Relaxed structures: amorphous SiO2/HfO2 with an oxide layer of 50% Cs and 50% Zr

Each slab has the added oxide between SiO2 below and HfO2 above. Learned potentials melted, quenched and relaxed it. DFT then relaxed only its middle, for up to 12 steps.

A slab (Cs4Hf24O106Si24Zr4), relaxed in r2SCAN:
162
Lattice="10.5 0 0 0 10.5 0 0 0 30" pbc="T T F"
O 8.34 2.939 5.183
O 9.342 5.638 5.422
O 2.795 9.296 5.613
O 0.24 7.899 5.747
O 4.373 0.968 5.771
O 0.444 3.66 5.781
Si 9.357 4.074 5.869
O 2.63 5.498 5.887
O 7.881 7.636 6.144
O 5.598 9.187 6.193
O 5.832 3.13 6.311
Si 9.432 7.019 6.29
Si 4.148 9.952 6.319
O 2.979 3.093 6.388
Si 1.805 4.212 6.513
O 5.072 6.774 6.481
Si 1.552 8.604 6.486
Si 4.413 2.364 6.619
Si 7.42 2.819 6.591
Si 6.339 7.835 6.758
Si 3.541 6.37 6.936
O 8.438 3.956 7.267
O 0.802 9.751 7.349
O 2.469 7.542 7.351
O 7.462 1.465 7.524
O 9.897 6.681 7.83
O 3.784 10.035 7.911
O 1.189 4.68 7.97
O 4.423 2.023 8.208
O 3.766 5.393 8.21
O 6.7 7.83 8.335
Si 0.62 0.262 8.589
O 9.77 1.144 8.575
O 1.883 1.278 8.589
Si 3.447 0.871 8.773
Si 0.252 5.694 8.831
Si 8.202 1.289 8.979
O 7.74 10.235 9.289
Si 6.784 8.969 9.514
O 5.858 4.571 9.657
O 9.749 4.781 9.716
Si 4.499 5.456 9.659
O 7.745 2.519 9.875
O 1.013 6.654 9.885
O 4.294 7.091 9.907
O 5.274 9.459 9.889
O 0.664 9.907 9.966
O 3.756 0.939 10.367
Si 6.715 3.533 10.625
O 6.988 8.409 11.097
O 3.862 5.231 11.222
Si 9.411 4.527 11.278
O 5.693 2.582 11.415
Si 3.667 6.878 11.417
Si 0.669 6.953 11.444
O 7.761 4.501 11.467
Si 5.504 9.101 11.468
Si 0.052 9.926 11.476
O 9.217 0.292 11.674
Si 4.558 1.395 11.731
O 10.391 8.313 11.797
O 10.001 3.188 11.882
O 10.169 5.802 12.041
O 2.187 7.075 12.066
O 5.392 10.496 12.247
O 4.592 7.954 12.259
O 0.981 0.116 12.621
O 3.626 1.825 12.892
Zr 10.138 1.63 13.098
Cs 8.226 7.588 13.877
Cs 3.623 3.943 14.446
O 0.823 2.49 14.463
Cs 3.103 10.148 14.543
O 8.773 1.415 14.59
Si 8.666 0.693 16.031
O 8.228 9.657 15.979
Hf 0.254 2.779 16.302
O 9.49 4.247 16.493
O 10.216 0.742 16.644
O 1.893 3.687 16.787
O 5.158 2.038 16.932
O 7.762 1.545 17.084
Cs 4.759 6.572 17.39
O 7.867 6.986 17.373
O 5.624 9.692 17.39
O 2.435 0.264 17.471
Si 6.515 2.403 17.751
O 6.953 3.974 17.837
Zr 7.507 8.974 17.787
Zr 8.577 5.19 18.014
Hf 4.282 0.575 18.12
Hf 0.684 0.118 18.506
O 0.418 2.208 18.722
Hf 1.895 3.847 18.744
O 0.111 5.115 18.969
O 9.177 9.764 18.957
O 3.362 2.337 19.148
O 2.984 5.4 19.124
O 6.108 1.773 19.24
O 1.277 8.896 19.241
O 6.844 8.991 19.66
O 3.94 9.61 19.674
O 8.577 2.638 19.963
O 8.416 5.948 19.972
O 5.35 6.14 20.227
O 1.555 0.639 20.624
Hf 10.317 2.336 20.789
O 1.548 3.474 20.795
Hf 10.384 5.958 20.809
Hf 2.311 9.084 20.851
Zr 3.518 5.865 20.968
O 1.67 6.968 21
Hf 8.432 9.373 21.001
Hf 3.12 2.201 21.113
Hf 7.056 2.238 21.065
Hf 5.457 9.338 21.107
Hf 6.957 5.963 21.328
O 6.893 0.243 21.486
O 9.527 0.599 21.581
O 4.016 3.986 21.625
O 6.651 4.034 21.627
O 9.575 7.73 21.553
O 4.003 7.886 21.627
O 4.28 0.621 21.663
O 9.817 4.205 21.664
O 6.8 7.93 21.797
O 8.156 2.381 23.241
O 8.157 5.881 23.241
O 8.155 9.382 23.242
O 2.904 2.382 23.251
O 2.906 5.88 23.253
O 2.904 9.383 23.252
O 0.183 2.378 23.442
O 5.43 2.377 23.447
O 0.184 5.879 23.44
O 5.431 5.876 23.445
O 0.182 9.377 23.443
O 5.43 9.377 23.447
Hf 4.317 0.628 23.739
Hf 9.569 0.627 23.727
Hf 4.317 4.127 23.738
Hf 9.569 4.128 23.726
Hf 4.319 7.627 23.737
Hf 9.57 7.627 23.726
Hf 1.652 2.377 24.834
Hf 6.906 2.376 24.828
Hf 1.652 5.877 24.834
Hf 6.906 5.876 24.828
Hf 1.652 9.376 24.835
Hf 6.906 9.376 24.829
O 2.947 0.63 25.211
O 8.199 0.63 25.199
O 2.946 4.127 25.21
O 8.199 4.129 25.197
O 2.947 7.629 25.208
O 8.198 7.628 25.196
O 0.506 0.627 25.255
O 5.76 0.626 25.26
O 0.505 4.128 25.256
O 5.759 4.127 25.259
O 0.505 7.626 25.256
O 5.759 7.626 25.259

A slab (Cs4Hf24O106Si24Zr4), relaxed in r2SCAN:
162
Lattice="10.5 0 0 0 10.5 0 0 0 30" pbc="T T F"
O 6.88 1.986 5.429
O 9.453 3.037 5.418
O 0.9 5.006 5.522
O 8.8 5.603 5.643
O 7.811 8.13 5.664
O 8.746 0.333 5.802
O 3.539 5.602 5.82
O 6.226 5.941 5.922
Si 8.409 1.913 6.005
Si 9.922 4.499 6.038
O 1.839 7.519 6.033
O 4.389 0.881 6.081
O 4.967 3.49 6.128
Si 2.026 5.938 6.286
Si 7.684 6.596 6.265
O 2.057 10.131 6.333
Si 5.539 1.998 6.351
Si 4.941 5.082 6.438
O 10.185 8.838 6.351
Si 8.664 9.329 6.412
Si 1.22 8.806 6.775
Si 3.386 0.126 7.123
O 8.416 2.32 7.576
O 10.035 4.465 7.667
O 3.985 9.291 7.808
O 5.978 1.661 7.897
O 1.813 5.718 7.887
O 7.998 6.759 7.88
O 8.048 9.364 7.932
O 4.933 5.23 8.042
O 3.024 1.074 8.366
O 1.264 8.725 8.397
O 1.68 3.224 8.464
Si 0.859 4.606 8.581
O 5.887 7.891 8.591
Si 7.259 2.281 8.691
Si 7.469 8.053 8.732
Si 4.512 8.521 9.11
O 6.724 3.722 9.241
Si 2.707 2.337 9.283
Si 5.203 4.298 9.331
O 4.076 3.16 9.568
O 3.587 7.286 9.649
O 7.742 1.441 9.954
Si 1.084 9.013 9.972
O 0.578 4.898 10.159
O 10.072 9.568 10.174
O 7.884 8.106 10.279
O 4.86 9.4 10.435
O 1.765 2.036 10.549
O 2.174 10.066 10.49
O 5.183 5.313 10.583
Si 4.017 6.391 10.941
O 1.17 7.762 11.013
Si 8.908 9.018 11.161
Si 8.184 1.356 11.52
O 2.802 5.487 11.515
O 9.68 2.051 11.602
Si 1.271 4.968 11.653
Si 0.783 2.088 11.83
O 8.296 10.292 11.878
Si 2.629 0.117 11.981
O 4.782 7.325 12.029
Si 4.801 8.995 12.04
O 3.828 1.158 12.08
Cs 7.87 5.155 12.125
O 9.428 8.022 12.314
O 1.127 3.555 12.443
O 7.132 2.017 12.51
Si 0.488 7.576 12.506
O 0.407 5.942 12.606
O 3.238 9.216 12.614
O 1.268 0.772 12.668
O 5.794 9.844 12.909
Zr 5.356 1.433 13.455
O 4.927 3.406 13.495
O 1.095 8.25 13.782
Zr 4.781 5.266 14.263
O 6.297 6.493 14.358
O 3.211 6.413 14.51
Hf 2.894 8.447 14.934
O 3.784 10.269 15.029
O 5.76 1.385 15.437
Cs 10.373 5.844 15.787
Cs 9.492 10.259 15.857
O 5.347 4.717 16.087
Zr 6.341 7.139 16.338
O 4.415 8.105 16.344
O 6.806 9.053 16.288
O 1.753 8.682 16.455
Zr 5.094 10.082 16.586
Hf 5.881 2.923 16.8
O 7.923 6.077 16.934
O 7.863 2.316 16.984
Cs 2.874 5.387 17.491
O 4.087 2.542 17.613
O 6.107 0.58 18.237
O 0.706 7.21 18.341
O 1.358 3.164 18.404
O 5.862 6.715 18.373
O 3.728 10.261 18.408
O 1.135 0.184 18.486
Hf 1.953 8.771 18.456
Hf 2.61 1.662 18.738
O 6.516 3.633 18.664
Hf 7.818 1.609 18.818
Hf 7.655 5.669 18.88
O 8.84 10.405 18.907
O 9.485 4.88 19.241
O 3.349 7.844 19.491
O 8.487 7.229 19.712
Hf 5.192 0.107 20.006
O 9.34 2.122 20.049
Hf 0.276 3.57 20.025
O 3.993 5.082 20.014
Hf 10.365 0.227 20.088
Hf 4.932 6.943 20.13
Hf 10.363 6.852 20.056
O 3.958 1.832 20.224
Hf 5.148 3.575 20.182
O 0.795 8.827 20.415
O 5.926 8.814 20.522
O 1.32 1.72 20.58
O 6.518 1.655 20.558
O 6.489 5.286 20.635
O 1.128 5.304 20.65
O 5.219 0.03 22.242
O 10.468 0.028 22.238
O 5.218 3.528 22.243
O 10.467 3.523 22.234
O 5.218 7.028 22.241
O 10.465 7.026 22.234
O 2.498 0.027 22.433
O 7.748 0.032 22.436
O 2.498 3.529 22.43
O 7.746 3.53 22.436
O 2.497 7.027 22.434
O 7.747 7.031 22.442
Hf 1.383 1.777 22.715
Hf 6.632 1.781 22.725
Hf 1.385 5.276 22.716
Hf 6.635 5.28 22.726
Hf 1.385 8.777 22.718
Hf 6.636 8.782 22.724
Hf 3.97 0.027 23.825
Hf 9.222 0.03 23.825
Hf 3.968 3.527 23.825
Hf 9.223 3.527 23.823
Hf 3.971 7.027 23.826
Hf 9.225 7.028 23.826
O 0.02 1.778 24.195
O 2.826 1.78 24.241
O 5.268 1.778 24.202
O 8.077 1.781 24.25
O 0.021 5.276 24.191
O 2.826 5.277 24.247
O 5.269 5.279 24.201
O 0.021 8.773 24.194
O 2.826 8.778 24.248
O 5.269 8.777 24.198
O 8.079 5.279 24.252
O 8.079 8.784 24.252

A slab (Cs4Hf24O106Si24Zr4), relaxed in r2SCAN:
162
Lattice="10.5 0 0 0 10.5 0 0 0 30" pbc="T T F"
O 8.882 0.385 5.051
O 0.942 1.291 5.145
O 3.593 0.827 5.278
O 0.524 9.231 5.274
O 6.196 0.616 5.364
O 0.556 6.672 5.506
Si 10.387 0.167 5.631
O 7.774 2.646 5.844
O 2.601 3.229 5.787
Si 7.65 1.052 5.897
Si 2.325 1.642 5.887
O 9.667 4.363 6.003
O 2.803 8.039 6.01
Si 1.197 8.036 6.127
O 5.389 7.23 6.193
Si 4.857 0.524 6.262
O 7.023 5.058 6.267
Si 8.195 3.984 6.623
O 4.294 5.002 6.598
Si 0.125 5.529 6.572
Si 5.708 5.776 6.855
Si 4.173 8.086 6.871
Si 2.924 4.26 7.002
O 4.696 9.592 6.963
O 10.269 0.291 7.242
O 1.544 5.079 7.232
O 7.701 0.554 7.449
O 2.305 1.253 7.491
O 4.858 1.587 7.52
O 9.619 6.216 7.666
O 0.794 8.129 7.724
O 8.791 8.791 8.146
O 8.339 3.732 8.22
Si 8.999 10.402 8.152
Si 3.509 1.893 8.397
O 3.242 3.494 8.407
O 5.988 5.991 8.443
O 3.883 7.493 8.365
Si 9.894 7.629 8.402
Si 4.922 6.729 9.384
O 8.898 0.413 9.737
Si 8.775 4.102 9.73
O 3.763 1.321 9.878
O 10.349 4.535 10.003
O 10.162 7.338 9.963
O 4.059 5.621 10.209
O 8.237 5.524 10.333
O 5.716 7.78 10.293
O 6.374 1.087 10.629
O 8.351 2.836 10.613
Cs 2.301 9.031 10.569
Si 9.798 5.932 10.813
Si 7.999 1.283 10.883
Si 4.912 1.657 11.029
O 4.993 3.271 11.175
Si 4.694 4.836 11.5
O 5.962 5.732 11.933
Si 5.903 7.405 11.903
O 4.251 0.878 12.296
O 10.193 6.077 12.3
O 4.294 7.733 12.3
O 8.331 1.024 12.447
O 3.677 4.883 12.765
O 6.993 8.091 12.75
Cs 9.68 8.835 12.894
Cs 0.856 3.702 13.369
Si 3.841 7.994 13.83
Si 4.475 0.529 13.887
O 2.21 7.971 13.952
O 4.509 9.444 14.147
O 5.844 1.306 14.307
Si 4.309 5.106 14.27
Zr 7.949 1.34 14.541
O 5.674 4.297 14.524
O 4.445 6.697 14.65
O 3.412 1.262 14.866
O 3.283 4.254 15.206
O 9.311 2.55 15.281
O 8.59 10.271 15.3
Cs 7.745 6.412 15.52
Si 1.652 7.988 15.564
Zr 4.989 2.759 15.777
O 0.151 8.519 15.766
O 2.736 9.06 16.108
O 1.885 6.515 16.15
O 6.831 2.391 16.46
O 0.933 3.855 16.611
O 0.69 0.752 16.834
Hf 2.612 0.343 16.856
Hf 2.517 4.871 17.032
Hf 10.174 2.511 17.07
Zr 9.38 9.529 17.142
O 4.214 1.584 17.257
O 4.529 4.3 17.442
O 7.299 9.504 17.451
O 9.068 7.763 18.004
O 8.894 1.011 18.137
O 8.877 3.802 18.145
Hf 7.386 2.425 18.448
O 2.753 9.954 18.584
O 2.476 2.877 18.652
O 2.999 5.977 18.684
O 5.795 7.429 18.882
O 6.02 0.993 19.087
Zr 4.471 2.496 19.1
Hf 6.356 9.39 19.056
O 6.171 3.873 19.181
Hf 5.024 5.629 19.159
O 10.443 9.568 19.232
O 0.13 5.93 19.35
O 0.044 2.474 19.507
Hf 9.517 7.618 19.902
Hf 9.628 0.722 20.124
Hf 9.589 4.335 20.065
O 3.838 4.246 20.342
Hf 2.033 9.47 20.303
O 7.962 9.456 20.305
O 3.595 1.155 20.384
O 8.148 2.389 20.45
Hf 1.967 6.112 20.407
O 3.434 7.781 20.444
Hf 1.853 2.513 20.51
O 8.26 5.982 20.493
O 0.923 7.811 20.768
O 1.029 0.667 20.95
O 1.051 4.32 20.977
O 5.553 6.012 21.399
O 5.554 9.526 21.444
O 5.556 2.522 21.619
O 8.978 0.655 22.089
O 8.984 4.187 22.09
Hf 4.522 7.789 22.127
O 8.978 7.85 22.08
Hf 4.578 0.782 22.18
Hf 4.614 4.253 22.244
O 3.112 5.984 22.215
O 3.112 9.594 22.183
O 3.098 2.601 22.262
Hf 7.488 2.52 22.453
Hf 7.488 6.023 22.453
Hf 7.488 9.521 22.456
O 6.598 0.771 23.078
O 0.573 2.511 23.109
O 6.6 4.271 23.071
O 0.572 6.016 23.112
O 6.597 7.771 23.08
O 0.572 9.515 23.121
Hf 10.01 0.769 23.826
Hf 10.012 4.269 23.813
Hf 10.01 7.769 23.821
O 3.65 0.767 23.999
Hf 2.324 2.516 24.046
O 3.652 4.271 23.997
Hf 2.325 6.018 24.048
O 3.654 7.769 24.009
Hf 2.325 9.515 24.051
O 8.796 2.519 24.172
O 8.794 6.013 24.168
O 8.793 9.515 24.178
O 1.285 0.769 24.895
O 1.285 4.264 24.885
O 1.284 7.763 24.893

A slab (Cs4Hf24O106Si24Zr4), relaxed in r2SCAN:
162
Lattice="10.5 0 0 0 10.5 0 0 0 30" pbc="T T F"
O 8.595 2.858 5.349
O 0.786 3.398 5.525
O 10.207 0.818 5.613
O 5.875 2.416 5.67
O 2.65 5.409 5.687
O 3.262 2.797 5.824
O 3.583 8.041 5.897
O 1.741 9.798 5.889
Si 10.053 2.413 5.951
O 4.184 0.282 6.109
Si 7.246 3.088 6.25
Si 2.167 3.931 6.228
O 9.866 8.601 6.307
Si 4.482 1.883 6.354
Si 0.245 10.005 6.423
O 7.181 4.684 6.532
O 5.073 6.066 6.461
Si 3.532 6.531 6.501
O 7.477 7.368 6.499
Si 3.209 9.513 6.484
Si 6.567 6.095 7.036
Si 8.673 8.107 7.331
O 10.048 2.59 7.561
O 7.49 2.323 7.659
O 4.572 2.184 7.943
O 2.063 4.099 7.863
O 2.935 6.519 8.022
O 0.291 10.341 8.013
O 3.147 9.309 8.087
O 8.343 9.506 8.126
Si 8.811 2.454 8.581
O 8.938 7.068 8.6
O 6.499 6.269 8.657
Si 2.335 5.307 8.933
Si 9.527 10.202 9.023
Si 4.853 1.596 9.435
O 9.007 1.157 9.498
O 8.944 3.774 9.458
O 4.786 10.475 9.519
O 0.974 5.86 9.645
Si 7.696 6.757 9.637
Si 3.414 9.578 9.633
O 6.277 2.016 10.123
O 3.399 4.883 10.081
O 2.262 0.012 10.345
O 3.669 2.176 10.413
O 9.799 9.491 10.438
O 3.436 8.223 10.481
O 7.567 8.083 10.574
O 7.963 5.657 10.768
Si 8.844 4.337 10.946
Si 0.56 6.131 11.201
O 5.714 4.209 11.291
Si 2.897 1.09 11.379
Si 8.919 8.514 11.384
Si 6.468 2.812 11.528
Si 4.279 4.928 11.452
O 10.261 4.74 11.626
O 9.968 7.286 11.601
O 8.032 3.237 11.827
O 4.518 6.451 11.922
O 1.906 6.533 11.968
Si 3.271 7.528 11.966
O 4.108 0.33 12.151
O 1.913 1.74 12.463
O 3.664 4.153 12.725
O 6.077 1.914 12.814
O 8.489 9.18 12.799
O 3.2 8.413 13.242
Si 5.114 0.677 13.347
O 6.02 9.867 13.644
Cs 9.777 1.901 13.92
Zr 2.708 2.989 13.897
Si 7.523 9.441 14.137
O 1.199 4.174 14.268
O 4.185 1.303 14.538
Cs 0.683 8.316 14.451
O 8.089 0.133 15.053
O 7.616 8.211 15.195
Cs 4.586 7.67 15.484
Cs 8.031 4.967 15.824
O 2.938 3.153 15.935
Hf 1.355 4.5 16.247
O 0.567 6.317 16.571
Hf 4.115 1.478 16.713
O 10.268 10.1 16.693
O 5.553 2.86 16.822
O 0.065 3.223 16.774
Zr 8.391 9.541 16.817
O 5.09 10.261 16.793
O 2.382 1.008 18.014
O 7.615 0.389 18.078
O 1.731 4.774 18.327
O 6.996 8.272 18.298
O 1.699 8.347 18.391
O 9.586 8.342 18.384
O 4.397 5.043 18.52
O 6.935 5.047 18.463
O 9.655 4.927 18.591
Hf 0.47 6.653 18.6
O 4.449 8.263 18.597
Zr 0.582 10.079 18.578
Hf 5.665 3.394 18.707
Hf 5.703 9.965 18.721
O 4.827 1.425 18.759
O 10.024 1.376 18.788
Hf 0.315 3.205 18.837
Zr 5.712 6.654 19.014
O 7.291 2.904 19.804
Hf 8.373 1.159 19.976
Hf 3.142 1.292 19.984
Hf 3.016 4.833 20.02
Hf 8.317 4.88 20.048
Hf 2.992 8.363 20.029
O 1.93 2.983 20.081
O 1.885 6.56 20.139
Hf 8.336 8.348 20.057
O 1.916 10.158 20.228
O 7.118 10.048 20.338
O 7.128 6.656 20.419
O 9.671 6.655 20.43
O 4.417 10.05 20.437
O 9.712 9.975 20.415
O 4.441 3.229 20.454
O 9.654 3.226 20.531
O 4.38 6.593 20.553
O 3.271 1.351 22.149
O 8.522 1.357 22.143
O 3.268 4.855 22.147
O 8.516 4.857 22.145
O 8.519 8.349 22.147
O 3.27 8.355 22.15
O 0.547 1.35 22.346
O 5.799 1.351 22.336
O 0.545 4.852 22.35
O 5.795 4.851 22.337
O 0.547 8.345 22.348
O 5.797 8.352 22.338
Hf 4.681 3.101 22.628
Hf 9.933 3.101 22.631
Hf 4.681 6.601 22.627
Hf 9.931 6.598 22.637
Hf 4.68 10.102 22.631
Hf 9.934 10.099 22.63
Hf 2.018 1.349 23.735
Hf 7.268 1.351 23.727
Hf 2.019 4.849 23.736
Hf 7.265 4.851 23.728
Hf 2.018 8.348 23.737
Hf 7.266 8.35 23.729
O 3.311 3.1 24.101
O 8.559 3.103 24.1
O 3.314 6.601 24.104
O 8.56 6.6 24.108
O 3.312 10.104 24.107
O 8.56 10.104 24.097
O 0.87 3.1 24.162
O 6.118 3.101 24.154
O 0.872 6.598 24.168
O 6.119 6.602 24.153
O 0.87 10.097 24.16
O 6.119 10.102 24.155

A slab (Cs4Hf24O106Si24Zr4), relaxed in r2SCAN:
162
Lattice="10.5 0 0 0 10.5 0 0 0 30" pbc="T T F"
O 2.804 2.815 5.435
O 8.186 3.61 5.416
O 4.209 0.537 5.646
O 5.684 2.677 5.582
O 9.304 6.249 5.673
O 7.726 0.898 5.8
O 0.268 4.088 5.756
O 0.856 7.983 5.857
Si 4.201 2.12 6.008
Si 7.235 2.443 6.091
Si 9.264 4.665 6.089
O 8.827 8.846 6.099
O 6.186 9.282 6.078
O 3.549 8.567 6.166
Si 1.425 3.113 6.327
Si 9.853 7.605 6.409
Si 4.667 9.713 6.466
Si 7.643 9.903 6.492
O 0.707 1.694 6.72
Si 2.077 8.446 6.841
O 1.689 9.894 7.446
O 4.124 2.274 7.614
O 8.797 4.752 7.644
O 7.365 2.613 7.713
O 1.978 3.761 7.712
Si 0.971 0.713 8.003
O 10.065 7.369 8.035
O 2.145 7.383 8.074
O 4.688 10.034 8.055
O 7.71 10.076 8.102
Si 2.926 2.761 8.581
Si 7.881 3.848 8.631
O 10.11 0.345 8.766
O 5.65 7.528 8.908
O 1.993 1.491 9.011
Si 0.854 7.152 9.038
O 6.865 5.035 9.151
Si 5.118 9.056 9.321
Si 8.757 10.107 9.313
O 8.856 3.325 9.8
O 8.708 8.563 9.847
O 0.685 5.81 9.907
Si 6.038 6.227 9.912
O 3.291 3.464 9.996
O 0.946 8.357 10.142
O 5.969 10.17 10.201
O 3.971 8.63 10.401
O 5.532 2.468 10.455
O 8.331 0.417 10.632
O 4.943 5.286 10.682
Si 4.56 3.72 11.007
Si 5.507 0.965 11.097
O 6.721 7.122 11.094
Si 8.146 7.895 11.222
Si 9.366 3.076 11.32
Si 10.498 5.859 11.39
O 9.053 6.551 11.447
O 3.995 0.479 11.534
O 10.059 1.673 11.622
O 10.374 4.307 11.828
Si 0.996 8.502 11.751
Si 3.853 9.363 11.841
Si 9.114 0.076 12.059
O 8.014 3.211 12.218
O 0.024 9.718 12.182
O 0.852 6.937 12.322
O 8.192 9.048 12.343
O 2.377 9.023 12.356
O 6.255 1.147 12.512
O 4.385 3.526 12.619
Cs 1.819 1.641 12.993
O 4.823 8.995 13.071
Si 7.44 2.046 13.178
O 8.569 0.872 13.412
O 6.887 2.78 14.476
Zr 4.817 2.991 14.688
Zr 4.534 9.629 14.97
Cs 7.492 6.228 15.185
O 2.61 9.556 15.157
O 2.848 2.987 15.27
Cs 2.168 6.232 15.265
O 4.924 1.048 15.361
O 5.126 4.403 16.045
Cs 7.913 0.498 16.142
O 5.212 8.284 16.214
O 0.428 4.102 16.646
O 0.486 1.036 16.835
Zr 1.832 2.626 16.895
O 0.39 8.148 16.864
Hf 1.621 9.74 16.877
O 2.907 0.825 17.713
O 6.276 6.279 17.999
O 6.092 2.691 18.133
Hf 5.117 4.581 18.061
O 3.016 8.822 18.122
O 8.892 6.248 18.242
O 3.487 3.166 18.262
O 3.752 6.146 18.332
Zr 4.973 7.94 18.254
O 5.771 9.933 18.309
O 8.84 2.689 18.365
Hf 9.996 4.482 18.361
Hf 4.859 1.173 18.532
O 8.747 9.915 18.542
Hf 10.276 7.818 18.792
O 0.677 9.76 18.764
O 0.846 2.985 18.931
O 0.851 5.907 18.944
Hf 10.166 1.041 18.965
Hf 7.514 6.27 19.799
Hf 7.465 2.812 19.879
O 6.311 4.547 19.869
O 6.383 7.998 19.851
Hf 7.361 9.808 19.921
Hf 2.461 2.648 20.035
Hf 2.539 6.376 19.953
Hf 2.308 9.671 19.97
O 6.343 1.104 20.096
O 1.208 0.988 20.327
O 3.745 1.016 20.291
O 8.893 4.517 20.317
O 1.21 7.97 20.267
O 8.879 7.93 20.362
O 3.754 8.046 20.395
O 8.855 1.108 20.477
O 3.284 4.51 20.477
O 2.471 2.764 22.062
O 7.721 2.772 22.065
O 2.476 6.27 22.061
O 7.724 6.268 22.066
O 2.474 9.775 22.065
O 7.725 9.769 22.066
O 5 2.767 22.259
O 10.249 2.77 22.261
O 5.002 6.27 22.262
O 10.252 6.268 22.255
O 5.004 9.769 22.256
O 10.251 9.768 22.263
Hf 3.885 1.018 22.549
Hf 9.137 1.018 22.549
Hf 3.889 4.518 22.545
Hf 9.136 4.519 22.549
Hf 3.89 8.02 22.547
Hf 9.138 8.018 22.55
Hf 1.223 2.767 23.648
Hf 6.47 2.768 23.649
Hf 1.224 6.267 23.644
Hf 6.473 9.768 23.649
Hf 6.474 6.268 23.652
Hf 1.223 9.768 23.651
O 2.516 1.02 24.025
O 7.765 1.021 24.02
O 2.518 4.517 24.015
O 7.767 4.52 24.024
O 2.518 8.02 24.017
O 7.768 8.018 24.022
O 0.075 1.019 24.077
O 5.324 1.018 24.075
O 0.077 4.521 24.074
O 5.325 4.518 24.074
O 0.077 8.016 24.075
O 5.326 8.022 24.077

A slab (Cs4Hf24O106Si24Zr4), relaxed in r2SCAN:
162
Lattice="10.5 0 0 0 10.5 0 0 0 30" pbc="T T F"
O 7.322 1.73 5.402
O 6.641 9.567 5.482
O 9.236 10.458 5.511
O 0.609 8.67 5.627
O 7.77 4.581 5.72
O 7.495 7.1 5.668
O 1.306 0.767 5.871
O 10.034 6.24 5.933
Si 7.697 0.242 5.954
O 2.22 6.694 6.128
O 4.83 7.526 6.07
Si 6.352 8.117 6.214
Si 0.179 10.134 6.165
O 3.028 2.708 6.341
Si 7.357 3.101 6.309
Si 8.454 5.959 6.31
O 4.219 4.967 6.43
Si 0.727 7.261 6.428
Si 3.73 6.478 6.694
O 5.844 3.1 6.926
Si 1.938 1.7 7.043
Si 4.263 3.494 7.097
O 8.655 2.882 7.237
O 7.672 0.173 7.588
O 0.671 2.4 7.843
O 6.643 8.289 7.797
O 0.143 10.117 7.796
O 8.443 6.073 7.943
O 0.541 7.594 8.028
O 2.887 0.908 8.129
O 3.634 6.554 8.292
Si 9.725 2.888 8.425
Si 7.491 9.409 8.597
O 3.903 3.24 8.689
Si 0.024 8.908 8.876
O 10.012 4.357 9.059
O 8.929 8.9 9.181
Si 3.424 1.835 9.351
Si 8.72 5.342 9.363
O 9.177 2.043 9.722
Si 4.333 6.556 9.785
O 7.656 4.211 9.876
O 4.357 0.721 10.009
O 6.565 1.952 10.033
O 5.833 6.834 10.016
O 6.669 9.852 9.954
O 0.919 8.869 10.243
O 1.307 6.104 10.279
Si 5.861 0.613 10.544
Si 7.884 2.731 10.516
O 3.892 5.122 10.526
O 3.391 7.76 10.536
O 2.575 2.577 10.553
O 8.868 6.405 10.602
Si 1.822 7.595 10.776
Si 3.367 3.846 11.306
Si 1.182 5.598 11.838
O 8.07 2.531 12.107
O 4.555 3.091 12.122
O 5.657 0.599 12.164
O 10.249 4.989 12.184
Si 8.87 5.918 12.176
O 2.223 4.441 12.334
Cs 0.44 1.468 12.363
O 1.537 7.147 12.376
O 7.534 5.073 12.501
Cs 6.087 7.901 12.548
Si 4.652 1.662 12.959
O 9.075 6.902 13.441
O 3.295 1.103 13.485
Zr 7.562 3.59 13.835
O 5.64 2.215 14.193
O 9.411 3.897 14.415
O 7.286 5.25 15.159
Zr 9.367 5.715 15.216
Cs 2.985 9.432 15.348
O 6.644 0.151 15.547
Cs 2.672 3.679 15.513
Si 5.972 1.619 15.728
O 7.157 2.707 15.995
O 0.793 6.191 15.955
O 4.737 1.6 16.749
O 9.107 4.964 17.016
O 5.009 5.096 16.996
O 8.597 8.308 16.964
Zr 6.909 4.518 17.057
O 5.285 8.447 17.132
Zr 6.975 9.435 17.081
O 0.961 8.487 17.343
Si 1.146 6.892 17.351
O 2.476 6.407 18.168
O 7.425 5.882 18.518
O 8.37 10.498 18.473
O 3.071 3.254 18.61
O 0.033 6.649 18.643
Hf 9.764 8.817 18.567
O 3.213 10.357 18.637
O 0.369 0.075 18.736
O 8.214 3.19 18.702
O 5.664 3.322 18.704
O 5.832 10.351 18.714
O 0.254 3.292 18.818
Hf 4.323 1.612 18.88
Hf 4.273 4.966 18.863
Hf 4.451 8.726 18.971
Hf 9.371 4.906 19.065
Hf 9.559 1.623 19.186
O 5.01 6.814 19.249
O 8.019 8.385 19.857
Hf 1.73 3.309 20.239
Hf 6.786 6.685 20.238
O 2.799 8.418 20.229
Hf 1.768 10.287 20.193
Hf 6.908 3.272 20.325
Hf 1.595 6.744 20.253
Hf 7.077 10.249 20.302
O 2.839 1.554 20.42
O 2.795 5.103 20.407
O 5.559 1.536 20.634
O 8.144 1.493 20.62
O 0.282 8.567 20.552
O 5.531 4.891 20.698
O 8.11 4.995 20.674
O 0.286 5.076 20.698
O 5.616 8.717 20.717
O 0.331 1.57 20.764
O 1.452 3.283 22.373
O 6.7 3.288 22.366
O 1.454 6.789 22.372
O 6.702 6.785 22.364
O 1.453 10.285 22.377
O 6.702 10.285 22.366
O 4.171 3.286 22.558
O 9.426 3.287 22.566
O 4.176 6.787 22.566
O 9.424 6.789 22.561
O 4.175 10.289 22.559
O 9.428 10.286 22.567
Hf 5.291 1.538 22.846
Hf 5.288 5.036 22.848
Hf 5.291 8.538 22.846
Hf 0.043 1.537 22.858
Hf 0.039 5.039 22.852
Hf 0.043 8.536 22.857
Hf 2.705 3.285 23.956
Hf 7.952 3.286 23.953
Hf 2.705 6.786 23.957
Hf 7.952 6.786 23.951
Hf 2.709 10.286 23.958
Hf 7.955 10.285 23.952
O 1.411 1.538 24.334
O 6.659 1.539 24.319
O 1.407 5.04 24.324
O 6.655 5.037 24.323
O 1.413 8.535 24.332
O 6.659 8.537 24.32
O 3.854 1.536 24.375
O 9.1 1.536 24.379
O 3.849 5.032 24.377
O 9.097 5.039 24.376
O 3.855 8.539 24.375
O 9.101 8.534 24.379
